Relaxed surfaces of Cu2Cr3TaS8 (R-3m)

Miller indices refer to the conventional cell with roughly a = 7.1 Å, c = 16.9 Å. A slab's termination, or an adsorbate's site, needn't be the most stable one. Unless it was free, the lattice is the bulk crystal's, which may come from another functional.

A (01-12) slab with N added as an adsorbate (12 Cr, 8 Cu, 1 N, 32 S and 4 Ta atoms, net moment 2.1 μB), relaxed in RPBE with the first 41 atoms held:
57
Lattice="7.2014 0 0 0 14.0966 0 0 0 24.9719" pbc="T T F"
S 3.601 0.501 7.297
S 3.601 3.635 7.258
S 3.601 7.441 7.311
S 3.601 10.552 7.264
S 0 0.6 7.413
S 0 10.472 7.373
S 0 3.653 7.55
S 0 7.365 7.549
Cr 1.891 2.116 7.612
Cr 5.311 2.116 7.612
Cr 1.887 8.978 7.62
Cr 5.315 8.978 7.62
Cu 0 12.579 7.702
Cu 3.601 12.581 8.341
Cu 3.601 5.532 8.537
S 1.716 2.09 9.887
S 5.485 2.09 9.887
S 1.716 9.138 9.887
S 5.485 9.138 9.887
Ta 0 0.31 9.96
Cr 0 3.834 9.96
S 1.716 5.578 10.034
S 5.485 5.578 10.034
Ta 0 7.358 9.96
Cr 0 10.882 9.96
S 1.716 12.626 10.034
S 5.485 12.626 10.034
Cu 3.601 2.088 11.236
Cu 3.601 9.136 11.236
S 0 0.283 12.434
S 0 4.053 12.375
S 0 7.331 12.434
S 0 11.102 12.375
S 3.601 4.015 12.523
Cr 1.8 5.673 12.478
Cr 5.401 5.673 12.478
S 3.601 11.064 12.523
Cr 1.8 12.722 12.478
Cr 5.401 12.722 12.478
S 3.601 0.245 12.582
S 3.601 7.293 12.582
Cu 0 9.247 13.787
Cu 0 2.305 13.933
Ta 3.601 4.041 14.803
Ta 3.601 10.722 14.827
Cr 3.601 0.673 14.876
S 1.898 5.752 14.999
S 5.303 5.752 14.999
S 2.117 12.812 15.077
S 5.084 12.812 15.077
S 1.865 9.26 15.228
S 5.337 9.26 15.228
Cu 0 12.799 15.243
S 1.951 2.292 15.274
S 5.25 2.292 15.274
Cr 3.601 7.445 15.408
N 3.601 7.337 16.943

A (01-12) slab (12 Cr, 8 Cu, 32 S and 4 Ta atoms, net moment 0.1 μB), relaxed in RPBE with the first 41 atoms held:
56
Lattice="7.2014 0 0 0 14.0966 0 0 0 24.9719" pbc="T T F"
S 3.601 0.501 7.297
S 3.601 3.635 7.258
S 3.601 7.441 7.311
S 3.601 10.552 7.264
S 0 0.6 7.413
S 0 10.472 7.373
S 0 3.653 7.55
S 0 7.365 7.549
Cr 1.891 2.116 7.612
Cr 5.311 2.116 7.612
Cr 1.887 8.978 7.62
Cr 5.315 8.978 7.62
Cu 0 12.579 7.702
Cu 3.601 12.581 8.341
Cu 3.601 5.532 8.537
S 1.716 2.09 9.887
S 5.485 2.09 9.887
S 1.716 9.138 9.887
S 5.485 9.138 9.887
Ta 0 0.31 9.96
Cr 0 3.834 9.96
S 1.716 5.578 10.034
S 5.485 5.578 10.034
Ta 0 7.358 9.96
Cr 0 10.882 9.96
S 1.716 12.626 10.034
S 5.485 12.626 10.034
Cu 3.601 2.088 11.236
Cu 3.601 9.136 11.236
S 0 0.283 12.434
S 0 4.053 12.375
S 0 7.331 12.434
S 0 11.102 12.375
S 3.601 4.015 12.523
Cr 1.8 5.673 12.478
Cr 5.401 5.673 12.478
S 3.601 11.064 12.523
Cr 1.8 12.722 12.478
Cr 5.401 12.722 12.478
S 3.601 0.245 12.582
S 3.601 7.293 12.582
Cu 0 9.262 13.807
Cu 0 2.318 13.92
Cu 0 12.914 14.648
Ta 3.601 3.993 14.802
Ta 3.601 10.803 14.816
Cr 3.601 0.651 14.884
Cr 3.601 7.518 14.874
S 1.942 5.796 15.032
S 5.259 5.796 15.032
S 1.889 9.266 15.227
S 5.313 9.266 15.227
S 2.1 12.829 15.165
S 5.101 12.829 15.165
S 1.936 2.306 15.278
S 5.266 2.306 15.278

A (01-12) slab with H added as an adsorbate (12 Cr, 8 Cu, 1 H, 32 S and 4 Ta atoms, net moment 0.1 μB), relaxed in RPBE with the first 41 atoms held:
57
Lattice="7.2014 0 0 0 14.0966 0 0 0 24.9719" pbc="T T F"
S 1.933 2.293 7.2
S 5.268 2.293 7.2
S 1.887 9.255 7.247
S 5.314 9.255 7.247
S 2.101 12.818 7.308
S 5.101 12.818 7.308
S 1.944 5.785 7.445
S 5.258 5.785 7.445
Cr 3.601 0.64 7.59
Cr 3.601 7.509 7.598
Ta 3.601 3.978 7.671
Ta 3.601 10.79 7.657
Cu 0 12.908 7.843
Cu 0 2.302 8.565
Cu 0 9.255 8.665
S 3.601 0.245 9.89
S 3.601 4.015 9.949
S 3.601 7.293 9.89
S 3.601 11.064 9.949
S 0 0.283 10.038
Cr 1.8 5.673 9.994
Cr 5.401 5.673 9.994
S 0 7.331 10.038
Cr 1.8 12.722 9.994
Cr 5.401 12.722 9.994
S 0 4.053 10.097
S 0 11.102 10.097
Cu 3.601 2.088 11.236
Cu 3.601 9.136 11.236
S 1.716 5.578 12.438
S 5.485 5.578 12.438
S 1.716 12.626 12.438
S 5.485 12.626 12.438
Ta 0 0.31 12.512
Cr 0 3.834 12.512
Ta 0 7.358 12.512
Cr 0 10.882 12.512
S 1.716 2.09 12.585
S 5.485 2.09 12.585
S 1.716 9.138 12.585
S 5.485 9.138 12.585
Cu 3.601 12.758 13.927
Cu 3.601 5.531 13.959
Cu 0 12.542 14.75
Cr 1.887 2.113 14.866
Cr 5.315 2.113 14.866
S 0 3.646 14.923
Cr 1.823 8.9 14.881
Cr 5.378 8.9 14.881
S 0 7.321 14.97
S 0 0.573 15.061
S 3.601 10.633 15.072
S 3.601 0.495 15.244
S 3.601 3.628 15.227
S 3.601 7.442 15.211
S 0 10.448 15.196
H 3.601 10.959 16.389

A (01-12) slab with H added as an adsorbate (12 Cr, 8 Cu, 1 H, 32 S and 4 Ta atoms, net moment 0.6 μB), relaxed in RPBE with the first 41 atoms held:
57
Lattice="7.2014 0 0 0 14.0966 0 0 0 24.9719" pbc="T T F"
S 1.933 2.293 7.2
S 5.268 2.293 7.2
S 1.887 9.255 7.247
S 5.314 9.255 7.247
S 2.101 12.818 7.308
S 5.101 12.818 7.308
S 1.944 5.785 7.445
S 5.258 5.785 7.445
Cr 3.601 0.64 7.59
Cr 3.601 7.509 7.598
Ta 3.601 3.978 7.671
Ta 3.601 10.79 7.657
Cu 0 12.908 7.843
Cu 0 2.302 8.565
Cu 0 9.255 8.665
S 3.601 0.245 9.89
S 3.601 4.015 9.949
S 3.601 7.293 9.89
S 3.601 11.064 9.949
S 0 0.283 10.038
Cr 1.8 5.673 9.994
Cr 5.401 5.673 9.994
S 0 7.331 10.038
Cr 1.8 12.722 9.994
Cr 5.401 12.722 9.994
S 0 4.053 10.097
S 0 11.102 10.097
Cu 3.601 2.088 11.236
Cu 3.601 9.136 11.236
S 1.716 5.578 12.438
S 5.485 5.578 12.438
S 1.716 12.626 12.438
S 5.485 12.626 12.438
Ta 0 0.31 12.512
Cr 0 3.834 12.512
Ta 0 7.358 12.512
Cr 0 10.882 12.512
S 1.716 2.09 12.585
S 5.485 2.09 12.585
S 1.716 9.138 12.585
S 5.485 9.138 12.585
Cu 3.601 5.517 13.937
Cu 3.601 12.531 14.06
Cu 0 12.574 14.772
Cr 1.955 2.042 14.896
Cr 5.247 2.042 14.896
S 0 7.351 14.944
Cr 1.889 8.969 14.856
Cr 5.313 8.969 14.856
S 0 3.611 14.983
S 0 0.586 15.117
S 0 10.466 15.099
S 3.601 0.434 15.18
S 3.601 3.615 15.24
S 3.601 7.422 15.174
S 3.601 10.539 15.208
H 0 4.901 15.436
